Relaxed structures: P31c Si3N4(10-10) on F-43m BN(110)

2 cells of Si3N4(10-10) on 9 of BN(110), with [1-210] along [1-1-4]; the film is strained by −1.1% and −3.5% in the plane and +1.5% along its normal. The learned potential PET-MAD placed the film on the substrate, for up to three pairs of terminations. DFT then relaxed up to 6 Å on each side of the interface, with the rest of the substrate held and the rest of the film rigid, and the same atoms of each slab alone.

The strained slab of P31c Si3N4(10-10) alone (96 N and 72 Si atoms), relaxed in r2SCAN+rVV10:
168
Lattice="2.5531 7.2211 0 -10.2122 3.6106 0 0 0 34.56" pbc="T T F"
N -2.354 2.416 6.938
N -7.46 4.221 6.938
N -2.091 5.267 7.071
N -7.197 7.072 7.071
N -2.409 8.19 7.519
N -7.515 9.995 7.519
Si -1.725 3.795 7.622
Si -6.831 5.6 7.622
Si -3.612 1.919 7.818
Si -8.718 3.724 7.818
Si -1.922 6.522 8.121
Si -7.028 8.327 8.121
Si 1.347 6.472 8.782
Si -3.759 8.278 8.782
N -0.378 6.255 9.023
N -5.484 8.06 9.023
N -0.947 3.537 9.175
N -6.054 5.343 9.176
N -3.124 6.787 9.35
N -8.23 8.592 9.35
N -3.272 2.071 9.484
N -8.378 3.876 9.484
N -0.82 0.658 9.723
N -5.926 2.464 9.723
Si -1.626 2.148 9.985
Si -6.732 3.953 9.985
Si -0.62 4.915 10.23
Si -5.726 6.721 10.23
Si -4.502 2.151 10.648
Si -9.608 3.956 10.648
Si -2.92 6.591 11.002
Si -8.027 8.396 11.002
N -2.056 5.152 11.228
N -7.163 6.957 11.228
N 0.548 4.739 11.53
N -4.558 6.545 11.53
N -2.095 7.979 11.621
N -7.202 9.784 11.621
N -1.71 2.521 11.673
N -6.816 4.327 11.672
N -4.278 3.424 11.764
N -9.384 5.229 11.764
Si -2.677 3.851 12.16
Si -7.783 5.656 12.16
Si -0.515 1.992 12.755
Si -5.621 3.798 12.755
Si 0.425 4.742 13.268
Si -4.681 6.547 13.268
Si -2.321 8.301 13.289
Si -7.427 10.106 13.289
N -0.914 0.532 13.564
N -6.02 2.337 13.564
N -3.102 6.87 13.84
N -8.209 8.675 13.84
N -0.109 3.222 13.879
N -2.662 4.128 13.876
N -5.215 5.027 13.879
N -7.769 5.933 13.876
N -0.55 5.966 13.913
N -5.656 7.772 13.913
N -3.466 1.434 14.194
N -8.572 3.24 14.194
Si -2.128 5.647 14.488
Si 0.231 7.397 14.468
Si -7.234 7.452 14.488
Si -4.875 9.202 14.468
Si -3.1 2.9 15.004
Si -8.206 4.705 15.004
Si -0.202 2.95 15.588
Si -5.309 4.756 15.588
N -1.781 2.525 16.03
N -6.887 4.33 16.03
N -4.325 3.434 16.053
N -9.431 5.239 16.053
N -1.991 5.679 16.211
N 0.48 7.095 16.151
N -7.097 7.484 16.211
N -4.626 8.9 16.151
N 0.393 4.261 16.529
N -4.713 6.067 16.529
Si -0.375 5.759 16.814
Si -5.481 7.565 16.814
Si -1.966 1.247 17.183
Si -7.072 3.052 17.183
Si -3.244 5.757 17.378
Si -8.351 7.562 17.378
Si -4.204 3.051 17.741
Si -9.31 4.856 17.741
N -3.437 1.554 18.03
N -8.543 3.359 18.03
N -0.711 1.167 18.35
N -5.817 2.973 18.35
N -3.348 4.383 18.412
N -8.454 6.189 18.412
N -0.492 6.145 18.502
N -3.057 7.036 18.529
N -5.598 7.95 18.502
N -8.163 8.841 18.529
Si -1.478 7.463 18.971
Si -6.584 9.269 18.971
Si 0.729 5.606 19.553
Si -4.377 7.411 19.553
Si -0.852 1.132 20.073
Si -5.958 2.937 20.073
Si -3.598 4.69 20.093
Si -8.704 6.496 20.093
N 0.362 4.142 20.368
N -4.744 5.948 20.368
N -4.379 3.259 20.644
N -9.485 5.064 20.644
N -1.826 2.356 20.717
N -6.932 4.161 20.717
N 1.167 6.832 20.683
N -1.386 7.738 20.68
N -3.939 8.638 20.683
N -6.492 9.543 20.68
N -2.19 5.045 20.998
N -7.296 6.85 20.998
Si -3.405 2.036 21.292
Si -8.511 3.841 21.292
Si -1.046 3.786 21.273
Si -6.152 5.591 21.273
Si -1.824 6.511 21.809
Si -6.93 8.316 21.809
Si 1.13 6.567 22.398
Si -3.976 8.372 22.398
N -0.47 6.142 22.791
N -5.577 7.947 22.791
N -0.816 3.464 22.937
N -5.922 5.269 22.937
N -3.016 7.038 22.884
N -8.122 8.843 22.884
N -3.29 2.039 23.026
N -8.396 3.844 23.026
N -0.793 0.642 23.325
N -5.899 2.447 23.325
Si -1.653 2.081 23.555
Si -6.76 3.886 23.555
Si -0.691 4.867 23.902
Si -5.797 6.673 23.902
Si -4.464 2.213 24.325
Si -9.57 4.018 24.325
Si -2.923 6.663 24.572
Si -8.029 8.469 24.572
N -2.119 5.17 24.816
N -7.225 6.975 24.816
N 0.535 4.8 25.068
N -4.571 6.605 25.068
N -1.855 2.281 25.206
N -6.961 4.086 25.206
N -2.23 8.049 25.37
N -7.336 9.854 25.37
N -4.224 3.555 25.526
N -9.33 5.36 25.526
Si -2.498 3.769 25.764
Si -7.604 5.574 25.764
Si -0.657 2.012 26.436
Si -5.763 3.817 26.436
Si 0.203 4.634 26.734
Si -4.903 6.439 26.734
Si 2.11 6.494 26.936
Si -2.996 8.3 26.936
N -1.148 3.684 27.041
N -6.254 5.489 27.041
N -0.837 0.747 27.469
N -5.943 2.552 27.469
N 1.47 5.109 27.615
N -3.636 6.914 27.615

The strained slab of P31c Si3N4(10-10) alone (96 N and 72 Si atoms), relaxed in r2SCAN+rVV10:
168
Lattice="2.5531 7.2211 0 -10.2122 3.6106 0 0 0 33.6" pbc="T T F"
Si 1.102 7.282 7.188
Si -4.004 9.088 7.188
N -0.319 8.124 7.332
N -5.425 9.929 7.332
N -2.371 3.68 7.498
N -7.477 5.485 7.499
N 0.009 0.549 7.691
N -5.097 2.355 7.691
N 0.439 5.831 7.734
N -4.667 7.636 7.734
Si -3.342 2.457 7.847
Si -8.448 4.263 7.847
N -2.365 6.232 8.064
N -7.472 8.037 8.063
Si -0.876 6.798 8.354
Si -5.982 8.604 8.354
Si -2.576 4.638 8.835
Si -7.682 6.444 8.835
Si 1.406 5.021 8.887
Si -3.7 6.827 8.887
Si -0.15 0.503 9.502
Si -5.256 2.309 9.502
N 1.033 3.514 9.566
N -4.073 5.319 9.566
N -3.601 2.53 9.656
N -8.707 4.335 9.656
N -0.665 7.147 10.038
N -5.771 8.952 10.038
N -1.091 1.742 10.08
N -6.197 3.547 10.08
N 1.834 6.224 10.059
N -3.273 8.03 10.059
N -1.43 4.524 10.179
N -6.536 6.329 10.179
Si -0.337 3.22 10.525
Si -5.443 5.025 10.525
Si -2.69 1.454 10.597
Si -7.796 3.259 10.597
Si -1.128 5.917 11.132
Si -6.234 7.722 11.132
Si 1.749 5.965 11.743
Si -3.357 7.77 11.743
N -0.147 2.934 12.241
N -5.253 4.739 12.241
N 0.17 5.575 12.19
N -2.37 6.447 12.179
N -4.937 7.38 12.19
N -7.476 8.252 12.179
N -2.601 1.539 12.317
N -7.708 3.344 12.317
N -0.208 0.081 12.649
N -5.314 1.886 12.649
Si -0.975 1.579 12.933
Si -6.081 3.384 12.933
Si -0.013 4.287 13.303
Si -5.12 6.092 13.303
Si -3.845 1.576 13.497
Si -8.951 3.381 13.497
Si -2.252 6.091 13.861
Si -7.358 7.896 13.861
N -1.484 4.594 14.149
N -6.59 6.4 14.149
N 1.241 4.208 14.469
N -3.865 6.013 14.469
N -1.395 7.424 14.531
N -6.501 9.229 14.531
N -1.093 1.964 14.621
N -3.658 2.855 14.648
N -6.199 3.769 14.621
N -8.764 4.66 14.648
Si -2.079 3.283 15.091
Si -7.185 5.088 15.091
Si 0.128 1.425 15.672
Si -4.978 3.23 15.672
Si 1.101 4.172 16.192
Si -4.005 5.977 16.192
Si -1.645 7.731 16.212
Si -6.751 9.536 16.212
N 2.315 7.183 16.487
N -2.791 8.988 16.487
N 0.567 2.652 16.802
N -1.986 3.558 16.799
N -4.539 4.457 16.802
N -7.092 5.363 16.799
N 0.126 5.396 16.836
N -2.426 6.3 16.763
N -4.98 7.201 16.836
N -7.532 8.105 16.763
N -0.237 8.085 17.117
N -5.343 9.89 17.117
Si -1.452 5.077 17.411
Si 0.907 6.826 17.392
Si -6.558 6.882 17.411
Si -4.199 8.632 17.392
Si -2.424 2.33 17.928
Si -7.53 4.135 17.928
Si 0.474 2.38 18.511
Si -4.633 4.186 18.511
N -1.105 1.954 18.954
N -3.649 2.864 18.977
N -6.211 3.76 18.954
N -8.755 4.669 18.977
N -1.315 5.109 19.134
N 1.157 6.525 19.074
N -6.421 6.914 19.134
N -3.95 8.33 19.074
N 1.069 3.691 19.453
N -4.037 5.497 19.453
Si 0.302 5.189 19.738
Si -4.805 6.994 19.738
Si -1.29 0.676 20.107
Si -6.396 2.482 20.107
Si -2.568 5.186 20.302
Si -7.675 6.992 20.302
Si -3.528 2.481 20.665
Si -8.634 4.286 20.665
N -2.761 0.984 20.954
N -7.867 2.789 20.954
N -0.035 0.597 21.273
N -5.141 2.403 21.273
N -2.672 3.813 21.336
N -7.778 5.618 21.336
N 0.186 5.542 21.417
N -2.382 6.472 21.403
N -4.92 7.347 21.417
N -7.488 8.277 21.403
Si -0.802 6.865 21.852
Si -5.908 8.671 21.852
Si 1.425 5.005 22.459
Si -3.681 6.81 22.459
Si -0.135 0.532 22.993
Si -5.241 2.338 22.993
Si -2.885 4.107 23.057
Si -7.991 5.912 23.057
N 1.116 3.6 23.387
N -3.99 5.406 23.387
N -3.642 2.633 23.511
N -8.748 4.438 23.511
N -0.717 7.115 23.535
N -5.823 8.92 23.535
N 1.893 6.228 23.553
N -3.213 8.033 23.553
N -1.045 1.613 23.917
N -6.151 3.419 23.917
N -1.523 4.403 24.023
N -6.629 6.208 24.023
Si -2.691 1.392 24.08
Si -7.798 3.198 24.08
Si -0.016 3.723 24.746
Si -5.122 5.528 24.746
Si -1.141 5.908 24.701
Si -6.247 7.713 24.701
Si 1.69 5.873 25.233
Si -3.416 7.679 25.233
N 0.197 5.314 25.516
N -4.909 7.119 25.516
Si -0.775 1.529 25.736
Si -5.881 3.334 25.736
N -2.539 1.418 25.88
N -7.645 3.224 25.88
N -2.11 6.702 25.866
N -7.216 8.507 25.866
N 0.192 2.753 26.072
N -4.914 4.558 26.072
N 2.243 7.197 26.254
N -2.863 9.002 26.254
Si -1.441 8.149 26.43
Si -6.547 9.954 26.43
